Relaxed structures from a DFT study of a regular O atom near the interface of amorphous Al2O3 on amorphous InGaZn4O7

They can include metastable forms and reference structures, such as a clean host or a free molecule. Learned potentials proposed many of the starting structures, and made any amorphous part.

A reaction's end (Al52Ga11HIn11O155Zn44, charge +1), relaxed in HSE06:
274
Lattice="11 0 0 0 11 0 0 0 25.5228" pbc="T T T"
Al 3.638 1.353 0.012
Zn 3.589 4.386 0.034
Zn 0.567 1.34 0.16
O 5.529 3.877 0.154
O 8.577 7.775 0.177
Al 10.707 4.594 0.311
Zn 2.288 6.953 0.307
Zn 10.538 7.91 0.394
Zn 5.104 8.648 0.36
Ga 6.662 0.507 0.488
In 7.592 5.842 0.646
O 7.019 9.739 0.574
O 3.214 8.838 0.758
Zn 8.627 2.315 1.392
O 3.008 5.615 1.415
O 6.025 7.212 1.416
O 3.976 1.868 1.673
O 10.435 1.559 1.805
O 7.772 3.997 2.033
O 6.891 1.357 2.099
O 10.879 4.488 2.091
O 0.86 7.614 2.081
In 7.739 8.46 2.112
In 5.736 3.193 2.248
Zn 4.476 6.524 2.361
Zn 1.362 5.717 2.534
O 8.674 6.601 2.553
Zn 2.363 8.893 2.574
Zn 10.652 10.906 2.767
Ga 3.059 0.969 3.003
O 9.513 9.351 2.995
O 1.662 10.695 3.002
Zn 0.326 2.813 3.129
O 4.874 4.87 3.289
Zn 10.471 7.668 3.487
In 8.913 4.829 3.621
O 3.791 7.911 3.603
O 6.949 9.556 3.673
O 4.381 0.015 3.832
Zn 6.309 0.633 3.842
O 2.171 2.441 3.765
O 5.583 2.519 4.333
O 1.926 5.479 4.429
Zn 5.261 8.936 4.448
O 10.191 3.435 4.643
In 3.404 3.878 4.584
Ga 8.628 9.977 4.643
O 10.258 0.148 4.789
Zn 5.756 5.712 4.822
O 0.94 8.418 4.827
O 9.914 6.369 5.034
Zn 1.078 10.378 4.999
Zn 2.616 7.311 5.058
O 7.571 5.006 5.275
O 7.648 0.393 5.392
O 6.339 7.353 5.601
Zn 4.204 0.47 5.708
In 0.344 4.845 5.713
Ga 8.12 6.836 5.927
O 8.89 8.664 5.943
Zn 9.374 1.475 5.985
O 4.624 4.614 6.027
O 2.35 0.179 6.204
In 6.427 3.195 6.157
O 4.984 9.708 6.209
In 10.793 8.001 6.529
O 1.71 3.542 6.634
O 3.223 7.686 6.846
Zn 6.537 10.781 6.89
O 5.319 1.438 7.007
Zn 1.452 1.633 6.998
O 8.175 2.473 7.162
Zn 5.292 8.074 7.247
O 0.444 6.174 7.391
Zn 2.798 9.568 7.424
O 10.653 1.402 7.615
O 0.815 9.274 7.728
O 8.563 6.808 7.792
Zn 4.589 5.059 7.912
O 6.169 3.998 8.156
Zn 2.19 6.789 8.193
O 6.663 9.603 8.413
Ga 1.896 3.804 8.492
Zn 4.21 1.185 8.592
Zn 9.673 2.846 8.57
O 5.506 6.708 8.633
Zn 0.059 10.783 8.637
Zn 6.962 2.366 8.802
Zn 7.167 5.58 8.814
O 2.504 2.094 8.877
O 2.996 5.139 8.924
Zn 10.164 5.708 8.929
In 8.294 8.54 8.951
O 3.808 10.292 8.955
O 0.296 3.968 9.377
O 8.675 4.502 9.4
O 9.456 10.096 9.635
O 5.674 1.386 9.94
O 2.568 7.601 9.931
O 8.53 2.039 10.093
Zn 5.65 10.164 10.089
O 10.557 7.049 10.276
Zn 4.536 7.054 10.263
O 1.131 10.939 10.283
O 7.617 7.268 10.519
In 2.813 9.627 10.718
Ga 8.51 0.334 10.759
H 6.886 7.734 10.942
In 2.122 1.664 10.96
Ga 8.387 3.679 11.133
Ga 1.189 7.183 11.078
O 4.731 8.763 11.233
Zn 0.346 4.38 11.345
Zn 10.721 9.871 11.337
Ga 5.394 2.43 11.417
O 6.576 3.867 11.428
O 7.141 10.34 11.353
O 3.677 3.089 11.479
O 3.469 0.298 11.838
Zn 9.144 6.958 11.767
O 9.568 4.941 11.866
O 4.89 6.111 12.029
O 1.214 8.776 11.984
O 9.73 0.349 12.119
O 0.688 2.635 12.113
Zn 3.432 4.869 12.071
O 1.633 5.717 12.145
O 9.453 8.674 12.644
Zn 6.478 5.306 12.819
O 8.512 2.653 12.93
Ga 10.19 1.865 13.029
Zn 4.766 7.865 13.013
Zn 7.8 9.632 13.038
O 5.621 1.629 13.182
Al 4.087 0.532 13.439
O 8.01 6.25 13.638
Zn 0.081 8.643 13.685
Zn 9.65 5.258 13.828
O 2.994 7.538 13.893
Ga 7.151 2.419 14.142
O 2.829 4.479 14.145
Al 1.941 6.101 14.096
O 6.382 8.363 14.105
Zn 1.522 2.737 14.153
Zn 4.37 3.149 14.245
O 0.197 6.764 14.244
O 3.133 1.663 14.286
O 0.149 1.274 14.409
O 10.727 3.877 14.436
O 6.213 4.062 14.383
O 4.25 9.993 14.359
O 7.253 10.675 14.619
O 1.286 9.688 14.822
Al 7.59 7.341 14.996
Al 2.878 8.927 14.962
Al 5.827 9.795 15.263
Al 0.39 0.04 15.557
O 7.836 1.91 15.798
O 9.066 7.845 15.869
Al 8.159 0.202 16.007
O 4.349 5.709 16.032
O 1.753 5.947 15.954
O 9.745 10.442 15.968
Al 5.924 4.81 16.088
Al 0.146 6.768 16.052
O 4.615 3.26 16.226
Al 10.858 3.876 16.159
Al 2.986 4.473 16.181
O 6.802 6.413 16.238
O 1.577 3.268 16.264
O 5.37 0.189 16.565
O 10.117 5.476 16.641
O 3.192 8.393 16.599
O 6.385 8.919 16.704
O 7.425 4.195 16.994
Al 9.753 8.995 16.986
O 0.939 0.576 17.051
O 0.359 8.23 17.064
Al 4.889 1.79 17.174
O 9.904 2.951 17.245
Al 1.667 2.017 17.542
Al 8.015 2.581 17.531
Al 3.569 6.518 17.458
Al 8.589 5.375 17.589
O 7.769 -0.001 17.74
Al 6.454 7.478 17.808
Al 1.939 8.661 17.845
O 3.322 1.54 17.965
O 3.085 4.77 17.953
Al 6.114 10.256 17.987
O 6.223 2.361 18.234
O 5.066 6.57 18.462
O 7.809 6.614 18.581
O 2.443 7.211 18.638
O 9.513 9.441 18.684
O 2.237 10.05 18.838
O 1.133 2.965 18.925
O 8.848 1.903 19.058
Al 10.24 3.091 19.104
O 9.184 4.578 19.132
O 6.007 8.833 19.084
Al 8.972 0.148 19.244
O 5.12 0.151 19.323
Al 3.357 0.34 19.263
Al 2.539 4.206 19.507
Al 5.777 3.118 19.743
O 3.978 3.129 20.11
O 6.481 4.711 20.077
O 1.158 5.308 20.075
Al 5.218 5.943 20.106
O 0.755 8.423 20.149
Al 10.029 8.514 20.077
Al 8.2 5.641 20.175
O 10.699 0.261 20.267
Al 2.046 6.971 20.342
Al 1.202 10.157 20.426
O 9.358 7.008 20.48
O 3.593 5.592 20.645
Al 5.068 8.653 20.575
O 7.784 10.828 20.558
O 2.472 0.426 20.793
Al 6.134 0.359 20.867
O 10.562 3.034 20.94
O 3.339 8.343 20.976
O 5.929 2.08 21.16
O 5.88 7.173 21.203
Al 0.589 4.372 21.421
Al 10.769 1.435 21.669
O 9.54 9.201 21.652
O 5.317 10.002 21.654
Al 4.279 2.643 21.85
O 2.207 3.774 22.039
O 8.384 5.567 22.035
O 1.856 6.65 22.138
Al 9.044 7.311 22.199
Al 8.43 10.503 22.228
O 0.969 10.086 22.36
O 9.258 1.143 22.524
Al 3.303 5.346 22.511
Al 2.371 0.33 22.581
Al 3 8.081 22.742
O 3.979 1.16 22.773
O 4.732 4.093 22.818
O 1.09 1.626 22.93
O 6.859 0.333 22.984
O 10.803 4.829 22.954
O 7.652 7.942 23.02
Al 5.994 7.229 23.091
O 4.23 6.839 23.167
Al 8.974 4.594 23.337
O 10.453 7.508 23.277
O 7.575 3.393 23.394
Al 10.634 9.324 23.365
Al 5.088 10.575 23.377
Al 7.916 1.674 23.536
O 3.278 9.857 23.479
Al 0.832 6.367 23.639
Al 1.661 3.275 23.76
O 8.982 9.961 23.894
Al 6.06 4.225 23.999
O 2.297 5.103 24.084
O 5.774 8.881 24.084
O 6.546 5.887 24.221
O 1.948 7.886 24.202
Al 7.72 8.904 24.553
O 3.024 2.742 24.752
Al 2.135 9.58 24.991
O 5.067 0.415 25.072
O 0.402 3.168 25.077
O 9.093 4.758 25.113
O 0.314 9.556 25.076
O 8.027 1.484 25.258
O 0.369 6.161 25.407
O 2.195 0.326 25.497
